Relaxed structures: Fm-3m Au(110) on P-4m2 AlInP2(100) [zincblende (110)]

2 cells of Au(110) on 1 of AlInP2(100), with [001] along [010]; the film is strained by −2.2% and −2.7% in the plane and +4.1% along its normal. The learned potential PET-MAD placed the film on the substrate, for up to three pairs of terminations. DFT then relaxed up to 6 Å on each side of the interface, with the rest of the substrate held and the rest of the film rigid, and the same atoms of each slab alone.

The interface (5 Al, 16 Au, 5 In and 10 P atoms), relaxed in r2SCAN+rVV10:
36
Lattice="3.9996 0 0 0 5.688 0 0 0 44.8" pbc="T T F"
P 1.995 3.938 7.057
In 3.994 5.266 7.639
Al 2.001 2.82 9.146
P 0 1.528 9.195
P 2.001 4.105 11.188
In 0.002 5.67 11.235
P 0 1.55 13.203
Al 2 2.844 13.203
In 0 0 15.203
P 2 4.138 15.203
P 0 1.55 17.203
Al 2 2.844 17.203
In 0 0 19.203
P 2 4.138 19.203
P 0.008 1.547 21.212
Al 2.008 2.843 21.209
P 2.024 4.137 23.215
In 0.026 5.667 23.202
P 3.973 1.517 25.227
Al 1.988 2.81 25.176
Au 0.422 0.248 27.163
Au 0.495 3.213 27.174
Au 2.439 1.729 28.671
Au 2.412 4.552 28.656
Au 0.412 0.275 30.155
Au 0.405 3.127 30.226
Au 2.399 1.692 31.701
Au 2.415 4.555 31.707
Au 0.406 0.282 33.213
Au 0.406 3.126 33.213
Au 2.405 1.707 34.713
Au 2.405 4.551 34.713
Au 0.407 0.282 36.312
Au 0.407 3.126 36.312
Au 2.409 1.704 37.69
Au 2.409 4.548 37.69

The slab of P-4m2 AlInP2(100) [zincblende (110)] alone (5 Al, 5 In and 10 P atoms), relaxed in r2SCAN+rVV10:
20
Lattice="3.9996 0 0 0 5.688 0 0 0 32" pbc="T T F"
P 1.995 3.938 6.809
In 3.994 5.266 7.391
P 0 1.528 8.947
Al 2.001 2.82 8.898
P 2.001 4.105 10.94
In 0.002 5.67 10.987
P 0 1.55 12.955
Al 2 2.844 12.955
In 0 0 14.955
P 2 4.138 14.955
P 0 1.55 16.955
Al 2 2.844 16.955
In 0 0 18.954
P 2 4.138 18.954
Al 1.999 2.832 20.93
P 3.998 1.521 20.992
P 1.998 4.16 22.916
In 3.997 0.023 23.085
Al 1.997 2.466 24.532
P 3.997 1.442 25.22

The strained slab of Fm-3m Au(110) alone (16 Au atoms), relaxed in r2SCAN+rVV10:
16
Lattice="3.9996 0 0 0 5.688 0 0 0 24" pbc="T T F"
Au 0.431 0.284 6.793
Au 0.431 3.128 6.793
Au 2.431 1.706 8.169
Au 2.431 4.55 8.169
Au 0.43 0.284 9.755
Au 0.43 3.128 9.755
Au 2.43 1.706 11.234
Au 2.43 4.55 11.234
Au 0.43 0.284 12.768
Au 0.43 3.128 12.768
Au 2.429 1.708 14.269
Au 2.429 4.553 14.269
Au 0.431 0.284 15.867
Au 0.431 3.128 15.867
Au 2.433 1.706 17.246
Au 2.433 4.55 17.246

The interface (5 Al, 16 Au, 5 In and 10 P atoms), relaxed in r2SCAN+rVV10:
36
Lattice="3.9996 0 0 0 5.688 0 0 0 44.8" pbc="T T F"
P 3.997 1.447 7.011
Al 1.998 2.474 7.685
In 0.002 0.021 9.136
P 2 4.163 9.303
P 0.001 1.526 11.223
Al 2.001 2.829 11.28
In 0 0 13.252
P 2 4.138 13.252
P 0 1.55 15.252
Al 2 2.844 15.252
In 0 0 17.251
P 2 4.138 17.251
P 0 1.55 19.251
Al 2 2.844 19.251
P 1.999 4.162 21.225
In 3.998 0.021 21.286
Al 1.998 2.846 23.188
P 3.997 1.567 23.309
P 1.996 4.136 25.163
In 3.996 0.038 25.338
Au 1.994 2.823 27.111
Au 1.994 0.096 27.329
Au 3.994 1.468 28.7
Au 3.994 4.3 28.697
Au 1.994 2.859 30.168
Au 1.994 0.02 30.294
Au 3.994 1.452 31.748
Au 3.994 4.265 31.742
Au 1.994 0.015 33.253
Au 1.994 2.859 33.253
Au 3.993 1.44 34.754
Au 3.993 4.284 34.754
Au 1.994 0.015 36.352
Au 1.994 2.86 36.352
Au 3.997 1.437 37.73
Au 3.997 4.281 37.73
